Relaxed structures from a DFT study of the CsCl-type NiAl(110) / 12.1 C atoms per nm² / CsCl-type NiAl(110) junction

They can include metastable forms and reference structures, such as a clean host or a free molecule. Learned potentials proposed many of the starting structures, and made any amorphous part.

The stack (52 Al, 7 C and 52 Ni atoms), relaxed in r2SCAN under constraints:
111
Lattice="7.0148 0 0 2.3382 8.267 0 0 0 34" pbc="T T F"
Ni 3.507 0 6.5
Al 5.846 0.827 6.5
Ni 1.169 1.653 6.5
Al 3.507 2.48 6.5
Ni 5.846 3.307 6.5
Al 1.169 4.133 6.5
Ni 3.507 4.96 6.5
Al 5.846 5.787 6.5
Ni 8.184 6.614 6.5
Al 3.507 7.44 6.5
Ni 0 0 8.525
Al 2.338 0.827 8.525
Ni 4.676 1.653 8.525
Al 7.015 2.48 8.525
Ni 2.338 3.307 8.525
Al 4.676 4.133 8.525
Ni 7.015 4.96 8.525
Al 2.338 5.787 8.525
Ni 4.676 6.614 8.525
Al 7.015 7.44 8.525
Ni 1.17 1.665 10.504
Al 3.517 2.474 10.55
Ni 5.857 3.299 10.5
Al 1.183 4.139 10.545
Al 5.848 5.786 10.545
Ni 5.838 8.249 10.536
Al 5.833 0.826 10.581
Ni 3.502 4.964 10.558
Ni 8.182 6.621 10.583
Al 3.491 7.442 10.555
Al 2.325 0.824 12.511
Al 6.999 2.498 12.502
Al 4.716 4.117 12.504
Ni 2.369 3.305 12.587
Ni 7.047 4.961 12.566
Al 2.329 5.802 12.615
Ni 4.658 6.605 12.576
Al 7.026 7.442 12.592
Ni 9.346 8.249 12.65
Ni 4.626 1.683 12.677
Ni 1.128 1.703 14.38
Ni 5.774 8.262 14.428
Ni 5.917 3.396 14.535
Ni 3.64 4.854 14.461
Al 5.828 0.912 14.609
Al 1.284 4.165 14.608
Al 5.843 5.814 14.565
Al 3.509 7.39 14.683
Ni 8.078 6.658 14.774
Al 3.404 2.432 14.868
Ni 1.951 0.633 16.431
Al 7.176 2.42 16.503
Ni 7.064 4.951 16.494
Ni 2.715 5.512 16.519
Al 4.703 4.106 16.584
C 7.167 6.904 16.725
C 2.821 7.371 16.748
C 8.414 7.751 16.68
C 5.703 0.895 16.768
C 4.285 0.893 17.038
C 3.399 2.037 17.033
C 6.061 7.842 17.079
Al 4.326 7.689 18.423
Ni 1.806 1.971 18.497
Al 1.758 4.394 18.458
Ni 6.408 3.625 18.599
Al 6.468 6.081 18.561
Ni 2.026 6.844 18.58
Al 6.502 1.149 18.675
Ni 4.14 5.226 18.702
Al 4.109 2.795 18.755
Ni 0.728 0.252 20.492
Ni 7.662 5.288 20.516
Al 7.676 7.737 20.539
Al 2.997 1.103 20.569
Ni 5.338 1.951 20.615
Al 7.661 2.782 20.574
Ni 2.913 3.613 20.6
Al 2.978 6.065 20.645
Ni 5.304 6.88 20.569
Al 5.321 4.425 20.651
Ni 4.17 0.285 22.577
Al 6.516 1.1 22.596
Ni 1.821 1.955 22.603
Al 4.141 2.771 22.62
Ni 6.482 3.569 22.621
Al 1.797 4.433 22.617
Ni 4.162 5.265 22.639
Al 6.501 6.075 22.606
Ni 8.819 6.909 22.622
Al 4.158 7.74 22.61
Ni 0.648 0.29 24.632
Al 2.986 1.117 24.632
Ni 5.325 1.944 24.632
Al 7.663 2.771 24.632
Ni 2.986 3.597 24.632
Al 5.325 4.424 24.632
Ni 7.663 5.251 24.632
Al 2.986 6.077 24.632
Ni 5.325 6.904 24.632
Al 7.663 7.731 24.632
Ni 4.156 0.29 26.657
Al 6.494 1.117 26.657
Ni 1.817 1.944 26.657
Al 4.156 2.771 26.657
Ni 6.494 3.597 26.657
Al 1.817 4.424 26.657
Ni 4.156 5.251 26.657
Al 6.494 6.077 26.657
Ni 8.832 6.904 26.657
Al 4.156 7.731 26.657

The stack (51 Al, 7 C and 51 Ni atoms), relaxed in r2SCAN under constraints:
109
Lattice="7.0148 0 0 2.3382 8.267 0 0 0 34" pbc="T T F"
Ni 3.507 0 6.5
Al 5.846 0.827 6.5
Ni 1.169 1.653 6.5
Al 3.507 2.48 6.5
Ni 5.846 3.307 6.5
Al 1.169 4.133 6.5
Ni 3.507 4.96 6.5
Al 5.846 5.787 6.5
Ni 8.184 6.614 6.5
Al 3.507 7.44 6.5
Ni 0 0 8.525
Al 2.338 0.827 8.525
Ni 4.676 1.653 8.525
Al 7.015 2.48 8.525
Ni 2.338 3.307 8.525
Al 4.676 4.133 8.525
Ni 7.015 4.96 8.525
Al 2.338 5.787 8.525
Ni 4.676 6.614 8.525
Al 7.015 7.44 8.525
Ni 1.165 1.672 10.526
Al 3.496 2.494 10.544
Ni 3.524 4.985 10.547
Ni 8.194 6.611 10.535
Al 3.505 7.447 10.55
Ni 5.843 8.262 10.516
Al 5.849 0.819 10.553
Ni 5.837 3.283 10.552
Al 1.173 4.138 10.557
Al 5.857 5.778 10.558
Al 2.297 0.848 12.529
Ni 4.645 1.657 12.54
Al 7.046 7.413 12.538
Al 7.004 2.482 12.596
Ni 2.329 3.316 12.603
Al 4.692 4.129 12.567
Ni 7.043 4.93 12.606
Al 2.341 5.784 12.588
Ni 4.674 6.633 12.586
Ni 2.346 8.259 12.606
Ni 5.82 8.259 14.394
Al 5.757 0.886 14.547
Ni 3.53 4.871 14.549
Ni 1.139 1.54 14.632
Al 3.499 2.433 14.627
Al 5.842 5.821 14.569
Ni 5.854 3.362 14.669
Al 1.232 4.101 14.697
Ni 8.14 6.646 14.693
Al 3.537 7.327 14.703
C 3.677 0.285 16.233
Ni 6.921 0.056 16.495
C 1.426 1.345 16.524
Al 4.605 4.456 16.623
Ni 7.036 5.06 16.57
C 7.858 6.86 16.568
Ni 2.421 5.847 16.694
Al 6.879 2.501 16.769
C 2.655 0.841 17.058
C 6.977 7.888 17.091
C 2.948 0.56 18.461
Al 1.327 4.397 18.523
C 6.556 8.022 18.476
Ni 5.928 3.62 18.579
Al 3.298 7.528 18.569
Ni 5.866 0.972 18.677
Al 3.763 2.549 18.705
Ni 3.661 5.046 18.73
Al 5.924 5.994 18.662
Al 2.384 0.933 20.421
Al 7.116 2.525 20.401
Al 7.165 7.576 20.43
Ni 2.429 3.432 20.587
Ni 7.087 5.046 20.622
Al 2.377 5.896 20.622
Ni 0.102 0.084 20.719
Al 4.777 4.233 20.685
Ni 4.667 6.654 20.702
Ni 4.824 1.808 20.772
Ni 3.577 0.09 22.477
Ni 1.255 1.764 22.534
Al 3.578 2.581 22.635
Ni 5.972 3.403 22.623
Al 1.248 4.227 22.619
Al 5.92 5.891 22.63
Ni 8.228 6.726 22.593
Al 5.932 0.926 22.667
Ni 3.56 5.056 22.654
Al 3.586 7.547 22.657
Ni 0.08 0.104 24.634
Al 2.418 0.93 24.634
Ni 4.756 1.757 24.634
Al 7.094 2.584 24.634
Ni 2.418 3.41 24.634
Al 4.756 4.237 24.634
Ni 7.094 5.064 24.634
Al 2.418 5.89 24.634
Ni 4.756 6.717 24.634
Al 7.094 7.544 24.634
Ni 3.587 0.104 26.659
Al 5.925 0.93 26.659
Ni 1.249 1.757 26.659
Al 3.587 2.584 26.659
Ni 5.925 3.41 26.659
Al 1.249 4.237 26.659
Ni 3.587 5.064 26.659
Al 5.925 5.89 26.659
Ni 8.264 6.717 26.659
Al 3.587 7.544 26.659

The stack (53 Al, 7 C and 53 Ni atoms), relaxed in r2SCAN under constraints:
113
Lattice="7.0148 0 0 2.3382 8.267 0 0 0 34" pbc="T T F"
Ni 3.507 0 6.5
Al 5.846 0.827 6.5
Ni 1.169 1.653 6.5
Al 3.507 2.48 6.5
Ni 5.846 3.307 6.5
Al 1.169 4.133 6.5
Ni 3.507 4.96 6.5
Al 5.846 5.787 6.5
Ni 8.184 6.614 6.5
Al 3.507 7.44 6.5
Ni 0 0 8.525
Al 2.338 0.827 8.525
Ni 4.676 1.653 8.525
Al 7.015 2.48 8.525
Ni 2.338 3.307 8.525
Al 4.676 4.133 8.525
Ni 7.015 4.96 8.525
Al 2.338 5.787 8.525
Ni 4.676 6.614 8.525
Al 7.015 7.44 8.525
Ni 1.17 1.64 10.544
Ni 5.857 3.31 10.527
Al 1.18 4.116 10.549
Ni 3.502 4.957 10.536
Al 5.831 5.791 10.541
Ni 8.171 6.601 10.523
Ni 5.832 8.262 10.537
Al 5.841 0.823 10.556
Al 3.517 2.469 10.558
Al 3.491 7.442 10.553
Ni 6.988 4.939 12.527
Al 7.006 7.441 12.545
Al 2.356 0.82 12.586
Ni 4.709 1.639 12.631
Al 7.027 2.462 12.567
Ni 2.367 3.283 12.602
Al 4.668 4.122 12.551
Al 2.323 5.789 12.551
Ni 4.64 6.624 12.585
Ni 9.322 8.265 12.621
Al 1.182 4.173 14.508
Al 5.856 5.748 14.505
Ni 1.251 1.7 14.609
Al 3.577 2.498 14.616
Ni 5.886 3.341 14.587
Ni 3.481 5.003 14.557
Ni 8.159 6.646 14.56
Al 3.469 7.483 14.617
Ni 5.851 8.154 14.618
Al 5.877 0.858 14.721
C 5.383 6.945 16.26
C 7.751 6.103 16.364
Al 2.641 1.01 16.596
Al 7.229 2.683 16.589
Al 4.654 4.194 16.568
C 3.282 5.659 16.628
Ni 0.329 0.289 16.685
Ni 4.953 1.981 16.741
C 3.938 6.984 16.816
Ni 7.192 7.91 16.769
C 1.842 5.348 17.015
C 6.403 6.126 16.965
C 1.351 4.053 17.477
Ni 1.78 0.034 18.73
Al 6.557 4.28 18.719
Al 4.155 0.95 18.824
Ni 6.514 1.735 18.831
Al 1.904 2.592 18.819
Al 4.139 5.853 18.825
Al 8.763 7.569 18.78
Ni 4.32 3.41 18.915
Ni 6.448 6.727 18.904
Ni 1.815 5.113 19.04
Ni 5.308 0.121 20.839
Al 0.664 0.939 20.808
Ni 3.021 1.781 20.844
Ni 7.705 3.427 20.831
Ni 5.371 5.059 20.816
Ni 2.952 6.724 20.781
Al 5.292 7.571 20.831
Al 5.389 2.579 20.863
Al 3.051 4.23 20.883
Al 7.644 5.925 20.9
Ni 1.831 0.134 22.849
Al 4.179 0.954 22.873
Ni 6.537 1.786 22.878
Al 1.849 2.604 22.868
Ni 4.2 3.439 22.893
Al 6.526 4.262 22.872
Ni 1.85 5.084 22.882
Al 4.175 5.921 22.85
Ni 6.497 6.749 22.869
Al 8.852 7.57 22.862
Ni 5.352 0.129 24.889
Al 0.675 0.955 24.889
Ni 3.014 1.782 24.889
Al 5.352 2.609 24.889
Ni 7.69 3.436 24.889
Al 3.014 4.262 24.889
Ni 5.352 5.089 24.889
Al 7.69 5.916 24.889
Ni 3.014 6.742 24.889
Al 5.352 7.569 24.889
Ni 1.844 0.129 26.914
Al 4.183 0.955 26.914
Ni 6.521 1.782 26.914
Al 1.844 2.609 26.914
Ni 4.183 3.436 26.914
Al 6.521 4.262 26.914
Ni 1.844 5.089 26.914
Al 4.183 5.916 26.914
Ni 6.521 6.742 26.914
Al 8.859 7.569 26.914

The stack (54 Al, 7 C and 54 Ni atoms), relaxed in r2SCAN under constraints:
115
Lattice="7.0148 0 0 2.3382 8.267 0 0 0 34" pbc="T T F"
Ni 3.507 0 6.5
Al 5.846 0.827 6.5
Ni 1.169 1.653 6.5
Al 3.507 2.48 6.5
Ni 5.846 3.307 6.5
Al 1.169 4.133 6.5
Ni 3.507 4.96 6.5
Al 5.846 5.787 6.5
Ni 8.184 6.614 6.5
Al 3.507 7.44 6.5
Ni 0 0 8.525
Al 2.338 0.827 8.525
Ni 4.676 1.653 8.525
Al 7.015 2.48 8.525
Ni 2.338 3.307 8.525
Al 4.676 4.133 8.525
Ni 7.015 4.96 8.525
Al 2.338 5.787 8.525
Ni 4.676 6.614 8.525
Al 7.015 7.44 8.525
Al 5.849 0.822 10.543
Ni 1.166 1.645 10.523
Al 3.49 2.485 10.549
Ni 5.825 3.301 10.533
Ni 3.502 4.951 10.544
Al 5.851 5.783 10.547
Al 3.518 7.432 10.539
Ni 5.853 8.265 10.537
Al 8.178 4.134 10.557
Ni 8.197 6.621 10.552
Ni 4.666 1.652 12.541
Al 6.989 2.504 12.531
Al 2.363 0.823 12.569
Ni 2.32 3.304 12.623
Al 4.661 4.148 12.582
Ni 7.001 4.977 12.592
Al 2.35 5.773 12.58
Ni 4.698 6.63 12.565
Al 7.034 7.434 12.589
Ni 2.38 8.251 12.558
Al 5.874 0.817 14.496
Ni 1.121 1.689 14.486
Al 3.505 2.501 14.586
Ni 5.817 3.331 14.618
Al 8.146 4.151 14.609
Al 5.847 5.803 14.603
Ni 8.242 6.561 14.646
Al 3.519 7.42 14.602
Ni 3.573 0.037 14.658
Ni 3.48 4.942 14.67
C 1.565 1.212 16.302
C 2.924 0.675 16.454
Ni 4.708 1.538 16.494
Al 7 2.652 16.579
Ni 4.49 6.2 16.564
Al 7.716 7.439 16.737
Al 4.567 3.895 16.784
Ni 6.821 5.052 16.773
Al 2.248 5.258 16.885
Ni 2.427 2.802 17.092
C 0.689 0.556 17.278
C 5.152 7.849 17.448
C 6.301 0.872 17.552
C 6.13 6.792 17.753
C 3.78 7.791 17.913
Ni 5.685 2.67 18.772
Al 7.966 3.658 18.994
Ni 3.315 4.329 18.998
Al 5.553 5.223 19.059
Ni 7.831 6.089 19.051
Ni 0.934 1.195 19.235
Al 3.31 1.943 19.168
Al 5.563 0.24 19.326
Al 3.102 6.697 19.315
Ni 5.593 7.817 19.44
Ni 2.032 2.755 21.113
Al 4.412 3.541 21.106
Ni 6.733 4.393 21.08
Ni 4.352 1.071 21.226
Al 6.716 1.93 21.169
Al 2.027 5.175 21.157
Ni 4.4 5.979 21.162
Al 1.998 0.267 21.287
Al 6.731 6.827 21.259
Ni 9.049 7.66 21.255
Al 5.554 0.264 23.232
Al 3.2 1.925 23.211
Ni 5.543 2.732 23.164
Al 7.888 3.563 23.185
Ni 3.231 4.388 23.178
Al 5.57 5.196 23.2
Ni 7.924 6.047 23.234
Al 3.24 6.851 23.222
Ni 0.862 1.087 23.256
Ni 5.564 7.696 23.266
Al 2.051 0.255 25.234
Ni 4.389 1.081 25.234
Al 6.728 1.908 25.234
Ni 2.051 2.735 25.234
Al 4.389 3.561 25.234
Ni 6.728 4.388 25.234
Al 2.051 5.215 25.234
Ni 4.389 6.041 25.234
Al 6.728 6.868 25.234
Ni 9.066 7.695 25.234
Al 5.559 0.255 27.259
Ni 0.882 1.081 27.259
Al 3.22 1.908 27.259
Ni 5.559 2.735 27.259
Al 7.897 3.561 27.259
Ni 3.22 4.388 27.259
Al 5.559 5.215 27.259
Ni 7.897 6.041 27.259
Al 3.22 6.868 27.259
Ni 5.559 7.695 27.259

The stack (50 Al, 7 C and 50 Ni atoms), relaxed in r2SCAN under constraints:
107
Lattice="7.0148 0 0 2.3382 8.267 0 0 0 34" pbc="T T F"
Ni 3.507 0 6.5
Al 5.846 0.827 6.5
Ni 1.169 1.653 6.5
Al 3.507 2.48 6.5
Ni 5.846 3.307 6.5
Al 1.169 4.133 6.5
Ni 3.507 4.96 6.5
Al 5.846 5.787 6.5
Ni 8.184 6.614 6.5
Al 3.507 7.44 6.5
Ni 0 0 8.525
Al 2.338 0.827 8.525
Ni 4.676 1.653 8.525
Al 7.015 2.48 8.525
Ni 2.338 3.307 8.525
Al 4.676 4.133 8.525
Ni 7.015 4.96 8.525
Al 2.338 5.787 8.525
Ni 4.676 6.614 8.525
Al 7.015 7.44 8.525
Ni 1.154 1.66 10.526
Ni 5.837 3.309 10.538
Al 5.86 5.775 10.545
Ni 8.2 6.612 10.533
Al 3.505 7.438 10.548
Ni 5.847 8.25 10.513
Al 5.837 0.831 10.568
Al 3.509 2.478 10.558
Al 8.18 4.135 10.557
Ni 3.509 4.96 10.56
Al 2.306 0.838 12.484
Al 6.976 2.471 12.547
Al 7.031 7.46 12.516
Ni 2.305 3.286 12.599
Al 4.676 4.142 12.586
Ni 7.004 4.936 12.633
Al 2.39 5.753 12.589
Ni 4.741 6.631 12.565
Ni 2.346 8.246 12.626
Ni 4.643 1.691 12.683
Ni 3.398 0.048 14.415
Ni 1.132 1.658 14.471
Ni 8.248 6.686 14.461
Al 5.803 0.759 14.638
Al 3.464 2.499 14.636
Ni 5.876 3.266 14.617
Al 1.182 4.177 14.618
Al 5.947 5.857 14.626
Al 3.547 7.335 14.6
Ni 2.718 5.452 15.938
C 4.061 3.84 15.979
C 4.687 5.056 15.951
C 7.543 2.907 16.128
C 3.265 0.991 16.218
C 6.811 1.752 16.153
C 7.837 5.899 16.18
C 4.88 8.096 16.257
Ni 6.851 7.548 16.41
Ni 1.504 1.424 17.647
Al 3.919 2.252 17.625
Al 1.547 3.996 17.609
Al 6.266 5.537 17.645
Al 6.138 0.564 17.71
Al 3.887 7.102 17.663
Ni 6.27 3.023 17.818
Ni 4.03 4.65 17.821
Ni 8.589 6.491 17.854
Ni 2.723 3.047 19.557
Ni 2.735 8.017 19.647
Al 2.714 0.577 19.681
Ni 5.058 1.448 19.702
Al 7.428 2.22 19.74
Ni 7.4 4.707 19.665
Al 2.725 5.513 19.748
Ni 5.042 6.325 19.694
Al 7.342 7.22 19.703
Al 5.086 3.873 19.788
Al 6.227 0.566 21.721
Ni 1.542 1.375 21.738
Al 3.865 2.235 21.718
Al 1.561 3.867 21.708
Al 6.238 5.534 21.732
Ni 8.562 6.356 21.743
Al 3.887 7.19 21.722
Ni 6.227 8.023 21.708
Ni 6.228 3.039 21.756
Ni 3.895 4.727 21.768
Al 2.721 0.573 23.751
Ni 5.059 1.4 23.751
Al 7.397 2.226 23.751
Ni 2.721 3.053 23.751
Al 5.059 3.88 23.751
Ni 7.397 4.707 23.751
Al 2.721 5.533 23.751
Ni 5.059 6.36 23.751
Al 7.397 7.187 23.751
Ni 2.721 8.013 23.751
Al 6.228 0.573 25.776
Ni 1.551 1.4 25.776
Al 3.89 2.226 25.776
Ni 6.228 3.053 25.776
Al 1.551 3.88 25.776
Ni 3.89 4.707 25.776
Al 6.228 5.533 25.776
Ni 8.566 6.36 25.776
Al 3.89 7.187 25.776
Ni 6.228 8.013 25.776

One of the parted halves (28 Al, 7 C and 28 Ni atoms), relaxed in r2SCAN with the first 20 atoms held:
63
Lattice="7.0148 0 0 2.3382 8.267 0 0 0 34" pbc="T T F"
Ni 3.507 0 6.5
Al 5.846 0.827 6.5
Ni 1.169 1.653 6.5
Al 3.507 2.48 6.5
Ni 5.846 3.307 6.5
Al 1.169 4.133 6.5
Ni 3.507 4.96 6.5
Al 5.846 5.787 6.5
Ni 8.184 6.614 6.5
Al 3.507 7.44 6.5
Ni 0 0 8.525
Al 2.338 0.827 8.525
Ni 4.676 1.653 8.525
Al 7.015 2.48 8.525
Ni 2.338 3.307 8.525
Al 4.676 4.133 8.525
Ni 7.015 4.96 8.525
Al 2.338 5.787 8.525
Ni 4.676 6.614 8.525
Al 7.015 7.44 8.525
Ni 1.158 1.652 10.536
Ni 5.87 3.317 10.54
Ni 3.532 4.955 10.513
Al 5.848 5.788 10.545
Ni 8.168 6.615 10.542
Al 3.489 7.444 10.54
Ni 5.822 8.256 10.539
Al 5.826 0.833 10.574
Al 3.513 2.473 10.579
Al 1.194 4.12 10.55
Al 4.71 4.125 12.538
Al 2.36 5.765 12.494
Al 2.309 0.827 12.558
Al 7.013 2.466 12.576
Ni 7.048 4.949 12.559
Ni 4.651 6.626 12.565
Al 6.971 7.462 12.561
Ni 9.337 8.261 12.609
Ni 4.647 1.647 12.696
Ni 2.357 3.281 12.669
Ni 3.597 5 14.446
Ni 8.173 6.553 14.403
Ni 3.332 0.053 14.587
Ni 1.135 1.6 14.564
Ni 5.926 3.346 14.552
Al 1.224 4.132 14.638
Al 5.872 5.804 14.555
Al 5.783 0.745 14.66
Al 3.573 2.567 14.707
Al 3.397 7.389 14.682
Ni 2.295 5.639 16.407
Ni 4.852 6.797 16.451
C 2.646 0.527 16.563
C 1.568 1.513 16.621
Ni 6.919 4.764 16.582
Al 7.303 7.137 16.628
Al 6.704 2.152 16.703
Al 4.581 4.38 16.696
C 5.262 0.797 16.763
C 3.92 1.305 16.815
C 2.2 2.813 16.902
C 1.545 4.054 16.923
C 3.618 2.693 16.971

One of the parted halves (25 Al and 25 Ni atoms), relaxed in r2SCAN with the first 20 atoms held:
50
Lattice="7.0148 0 0 2.3382 8.267 0 0 0 34" pbc="T T F"
Al 2.324 0.807 24.792
Ni 4.662 1.633 24.792
Al 7.001 2.46 24.792
Ni 2.324 3.287 24.792
Al 4.662 4.113 24.792
Ni 7.001 4.94 24.792
Al 2.324 5.767 24.792
Ni 4.662 6.593 24.792
Al 7.001 7.42 24.792
Ni 9.339 8.247 24.792
Al 5.832 0.807 26.817
Ni 1.155 1.633 26.817
Al 3.493 2.46 26.817
Ni 5.832 3.287 26.817
Al 8.17 4.113 26.817
Ni 3.493 4.94 26.817
Al 5.832 5.767 26.817
Ni 8.17 6.593 26.817
Al 3.493 7.42 26.817
Ni 5.832 8.247 26.817
Al 5.831 0.807 18.659
Al 3.493 2.46 18.659
Al 8.17 4.113 18.659
Al 5.831 5.767 18.659
Al 3.493 7.42 18.659
Ni 1.155 1.633 18.831
Ni 5.832 3.287 18.831
Ni 3.494 4.94 18.831
Ni 8.169 6.593 18.831
Ni 5.831 8.247 18.831
Al 2.324 0.807 20.744
Al 7.001 2.46 20.744
Al 4.662 4.114 20.744
Al 2.324 5.767 20.743
Al 7.001 7.42 20.744
Ni 4.663 1.633 20.774
Ni 2.324 3.287 20.774
Ni 7.001 4.94 20.774
Ni 4.662 6.594 20.774
Ni 9.339 8.247 20.774
Al 5.832 0.807 22.778
Ni 1.155 1.633 22.768
Al 3.493 2.46 22.778
Ni 5.831 3.287 22.767
Al 8.17 4.113 22.777
Ni 3.494 4.94 22.768
Al 5.832 5.767 22.777
Ni 8.17 6.593 22.768
Al 3.493 7.42 22.778
Ni 5.832 8.247 22.767

One of the parted halves (28 Al, 7 C and 28 Ni atoms), relaxed in r2SCAN with the first 20 atoms held:
63
Lattice="7.0148 0 0 2.3382 8.267 0 0 0 34" pbc="T T F"
Al 2.324 0.807 24.792
Ni 4.662 1.633 24.792
Al 7.001 2.46 24.792
Ni 2.324 3.287 24.792
Al 4.662 4.113 24.792
Ni 7.001 4.94 24.792
Al 2.324 5.767 24.792
Ni 4.662 6.593 24.792
Al 7.001 7.42 24.792
Ni 9.339 8.247 24.792
Al 5.832 0.807 26.817
Ni 1.155 1.633 26.817
Al 3.493 2.46 26.817
Ni 5.832 3.287 26.817
Al 8.17 4.113 26.817
Ni 3.493 4.94 26.817
Al 5.832 5.767 26.817
Ni 8.17 6.593 26.817
Al 3.493 7.42 26.817
Ni 5.832 8.247 26.817
C 3.606 2.674 16.345
C 2.188 2.794 16.414
C 1.533 4.034 16.393
C 3.909 1.286 16.5
C 5.251 0.778 16.552
Al 6.692 2.132 16.613
Al 4.569 4.362 16.621
C 1.556 1.494 16.695
Ni 6.907 4.744 16.735
Al 7.291 7.118 16.689
C 2.635 0.508 16.754
Ni 2.282 5.62 16.909
Ni 4.839 6.778 16.865
Al 3.56 2.548 18.609
Al 3.384 7.37 18.635
Ni 3.318 0.033 18.729
Al 5.77 0.726 18.656
Al 1.211 4.114 18.679
Ni 1.123 1.582 18.753
Ni 5.913 3.326 18.765
Al 5.859 5.785 18.761
Ni 3.584 4.982 18.869
Ni 8.16 6.534 18.913
Ni 4.635 1.628 20.62
Ni 2.345 3.262 20.647
Al 7.001 2.447 20.741
Ni 9.324 8.242 20.707
Al 2.296 0.808 20.759
Al 4.697 4.106 20.778
Ni 7.035 4.931 20.758
Al 2.347 5.746 20.823
Ni 4.638 6.607 20.751
Al 6.958 7.443 20.756
Al 5.812 0.813 22.742
Al 3.499 2.453 22.738
Ni 1.143 1.631 22.781
Ni 5.856 3.297 22.776
Al 1.18 4.1 22.766
Ni 3.518 4.935 22.803
Al 5.834 5.768 22.772
Ni 8.154 6.595 22.775
Al 3.475 7.424 22.777
Ni 5.808 8.236 22.778
